Relaxed structures: Cs3RhF6

In Cs3RhF6, one Cs atom in 9 (site 1 of 2) was replaced by K, Rb or Ba. All runs used one cell of 30 atoms, in which the atoms and the lattice relaxed.

Cs3RhF6 (R-3), relaxed in SOGGA11 (VASP) (doubtful: this method may have relaxed the cell to another structure than the given one):
{"group": "R-3", "cell": {"a": 7.388, "c": 18.078}, "sites": [["Cs", "3a", 0, 0, 0], ["Cs", "6c", 0, 0, 0.2501], ["F", "18f", 0.0714, 0.5478, 0.2323], ["Rh", "3b", 0, 0, 0.5]]}

Cs3RhF6 (R-3), relaxed in BLYP (SIESTA):
{"group": "R-3", "cell": {"a": 7.004, "c": 16.191}, "sites": [["Cs", "3a", 0, 0, 0], ["Cs", "6c", 0, 0, 0.2574], ["F", "18f", 0.064, 0.7997, 0.5727], ["Rh", "3b", 0, 0, 0.5]]}

K substituting for Cs (site 1 of 2) in Cs3RhF6 (R-3), 1 in 9, relaxed in PBEsol (VASP):
{"group": "P-3", "cell": {"a": 6.584, "c": 15.987}, "sites": [["Cs", "2c", 0, 0, 0.2403], ["Cs", "2d", "1/3", "2/3", 0.0777], ["Cs", "2d", "1/3", "2/3", 0.3302], ["Cs", "2d", "1/3", "2/3", 0.5871], ["F", "6g", 0.053, 0.5537, 0.7716], ["F", "6g", 0.0856, 0.8093, 0.4281], ["F", "6g", 0.1634, 0.3781, 0.9133], ["K", "1a", 0, 0, 0], ["Rh", "1b", 0, 0, 0.5], ["Rh", "2d", "1/3", "2/3", 0.8433]]}

Rb substituting for Cs (site 1 of 2) in Cs3RhF6 (R-3), 1 in 9, relaxed in PBEsol (VASP):
{"group": "P-3", "cell": {"a": 6.704, "c": 15.681}, "sites": [["Cs", "2c", 0, 0, 0.2501], ["Cs", "2d", "1/3", "2/3", 0.0779], ["Cs", "2d", "1/3", "2/3", 0.3331], ["Cs", "2d", "1/3", "2/3", 0.5914], ["F", "6g", 0.0596, 0.5774, 0.7655], ["F", "6g", 0.0723, 0.8033, 0.4268], ["F", "6g", 0.1482, 0.3889, 0.91], ["Rb", "1a", 0, 0, 0], ["Rh", "1b", 0, 0, 0.5], ["Rh", "2d", "1/3", "2/3", 0.8383]]}

Rb substituting for Cs (site 1 of 2) in Cs3RhF6 (R-3), 1 in 9, relaxed in r2SCAN (VASP):
{"group": "P-3", "cell": {"a": 6.729, "c": 15.94}, "sites": [["Cs", "2c", 0, 0, 0.2476], ["Cs", "2d", "1/3", "2/3", 0.0791], ["Cs", "2d", "1/3", "2/3", 0.3326], ["Cs", "2d", "1/3", "2/3", 0.5892], ["F", "6g", 0.0583, 0.5678, 0.7669], ["F", "6g", 0.0794, 0.8086, 0.4277], ["F", "6g", 0.1563, 0.3872, 0.91], ["Rb", "1a", 0, 0, 0], ["Rh", "1b", 0, 0, 0.5], ["Rh", "2d", "1/3", "2/3", 0.839]]}

Rb substituting for Cs (site 1 of 2) in Cs3RhF6 (R-3), 1 in 9, relaxed in HSE06 (VASP):
{"group": "P-3", "cell": {"a": 6.773, "c": 16.044}, "sites": [["Cs", "2c", 0, 0, 0.2489], ["Cs", "2d", "1/3", "2/3", 0.0782], ["Cs", "2d", "1/3", "2/3", 0.333], ["Cs", "2d", "1/3", "2/3", 0.5901], ["F", "6g", 0.0622, 0.5756, 0.767], ["F", "6g", 0.073, 0.8063, 0.4283], ["F", "6g", 0.1529, 0.3919, 0.909], ["Rb", "1a", 0, 0, 0], ["Rh", "1b", 0, 0, 0.5], ["Rh", "2d", "1/3", "2/3", 0.8383]]}

Rb substituting for Cs (site 1 of 2) in Cs3RhF6 (R-3), 1 in 9, relaxed in BLYP (SIESTA):
{"group": "P-3", "cell": {"a": 6.924, "c": 16.206}, "sites": [["Cs", "2c", 0, 0, 0.2507], ["Cs", "2d", "1/3", "2/3", 0.0771], ["Cs", "2d", "1/3", "2/3", 0.3336], ["Cs", "2d", "1/3", "2/3", 0.5921], ["F", "6g", 0.0627, 0.587, 0.7651], ["F", "6g", 0.0649, 0.7991, 0.4269], ["F", "6g", 0.1425, 0.3922, 0.9096], ["Rb", "1a", 0, 0, 0], ["Rh", "1b", 0, 0, 0.5], ["Rh", "2d", "1/3", "2/3", 0.8377]]}

Ba substituting for Cs (site 1 of 2) in Cs3RhF6 (R-3), 1 in 9, spin-polarized, relaxed in PBEsol (VASP):
{"group": "P-3", "cell": {"a": 6.543, "c": 16.518}, "sites": [["Ba", "1a", 0, 0, 0], ["Cs", "2c", 0, 0, 0.2475], ["Cs", "2d", "1/3", "2/3", 0.0895], ["Cs", "2d", "1/3", "2/3", 0.3306], ["Cs", "2d", "1/3", "2/3", 0.5792], ["F", "6g", 0.0414, 0.5267, 0.7734], ["F", "6g", 0.1012, 0.8196, 0.4305], ["F", "6g", 0.1775, 0.3647, 0.9151], ["Rh", "1b", 0, 0, 0.5], ["Rh", "2d", "1/3", "2/3", 0.8442]]}

Ba substituting for Cs (site 1 of 2) in Cs3RhF6 (R-3), 1 in 9, spin-polarized, relaxed in r2SCAN (VASP):
{"group": "P-3", "cell": {"a": 6.724, "c": 15.972}, "sites": [["Ba", "1a", 0, 0, 0], ["Cs", "2c", 0, 0, 0.254], ["Cs", "2d", "1/3", "2/3", 0.0877], ["Cs", "2d", "1/3", "2/3", 0.3362], ["Cs", "2d", "1/3", "2/3", 0.597], ["F", "6g", 0.0485, 0.5562, 0.7696], ["F", "6g", 0.0684, 0.8018, 0.4272], ["F", "6g", 0.1562, 0.3695, 0.9161], ["Rh", "1b", 0, 0, 0.5], ["Rh", "2d", "1/3", "2/3", 0.843]]}

Ba substituting for Cs (site 1 of 2) in Cs3RhF6 (R-3), 1 in 9, spin-polarized, relaxed in BLYP (SIESTA):
{"group": "P-3", "cell": {"a": 6.902, "c": 16.252}, "sites": [["Ba", "1a", 0, 0, 0], ["Cs", "2c", 0, 0, 0.2558], ["Cs", "2d", "1/3", "2/3", 0.0868], ["Cs", "2d", "1/3", "2/3", 0.3371], ["Cs", "2d", "1/3", "2/3", 0.5994], ["F", "6g", 0.0517, 0.576, 0.7688], ["F", "6g", 0.0556, 0.7934, 0.4264], ["F", "6g", 0.1406, 0.3708, 0.9167], ["Rh", "1b", 0, 0, 0.5], ["Rh", "2d", "1/3", "2/3", 0.8427]]}
